Trigonal Ta2NbAg6 from first principles

This crystal was derived from NbCu2 (P6/mmm; itself a constructed crystal) by replacing Cu by Ag, then replacing 66.7% of the Nb by Ta in an ordered pattern.

The geometry is from r2SCAN (our DFT code, 500 eV cutoff) under symmetry constraints. Values from the hybrid HSE06 (our DFT code), PBEsol (our DFT code) and the machine-learned potential PET-OMat-S follow a separate relaxation.

Computing times, on virtual CPUs of a shared AMD EPYC server
Method | k-points | One run
r2SCAN (our DFT code) | 6×6×6 | 53 s on 1 CPU
r2SCAN (VASP) | 6×6×6 | not given
PBEsol (our DFT code) | 6×6×6 | 42 s on 1 CPU
r2SCAN+D3(BJ)+SOC (our DFT code) | 6×6×6 | 67 s on 2 CPUs
HSE06 (our DFT code) | 6×6×6 | 1.8 min on 6 CPUs
PET-OMat-S | n/a | under 1 s on 1 CPU
PBEsol+DMFT (w2dynamics) | 6×6×6 | not given
One run is the wall time to compute the 9-atom cell from scratch, at fixed geometry with those k-points, plus any analysis of its bands, orbitals and charges, which differs between methods. DMFT's k-points and times are for primitive cells, which can have fewer atoms, and one run covers its bands and all the iterations of its loop.

HSE06 tends to make a metal's bands too wide and its moments too large, so a GGA is often nearer to measurement. The density of states is a broadened average over interpolated bands, and can be 20% or more from the value at the Fermi level itself.

Formation energy (eV/atom): r2SCAN gives 0.325, HSE06 gives 0.350, PBEsol gives 0.242, PET-OMat-S gives 0.317
Volume per atom (Å³): r2SCAN gives 17.07, HSE06 gives 17.18, PBEsol gives 16.64, PET-OMat-S gives 17.48
Bulk modulus (GPa): PBEsol gives 167, PET-OMat-S gives 135
Density of states within 0.4 eV of E_F (states/eV per atom): r2SCAN gives 0.35, HSE06 gives 0.25, PBEsol gives 0.37
Shear modulus (GPa): PBEsol gives 70, PET-OMat-S gives 51
Debye temperature from elasticity (K): PBEsol gives 312, PET-OMat-S gives 270

It has no band gap in r2SCAN, and the states at the Fermi level are mainly Ta d and Nb d. It has none in HSE06 either. Dynamical mean-field theory (PBEsol+DMFT in w2dynamics; U = 3 eV and J = 0.48 eV on Nb d) describes the paramagnet at 600 K. Such results depend on U and J. The paramagnet is a Fermi liquid. It has a mass enhancement of 1.1 and no large unscreened d moment.

At 0 K, PBEsol finds no imaginary vibration at the zone centre. In r2SCAN it is unstable against its elements.

{"space_group": "R-3m (No. 166, hexagonal axes)", "abc_angstrom": [8.102, 8.102, 8.107], "angles": [90, 90, 120], "sites": [["Ag", "18f", 0, 0.333, 0], ["Ta", "6c", 0, 0, 0.1683], ["Nb", "3b", 0, 0, 0.5]]}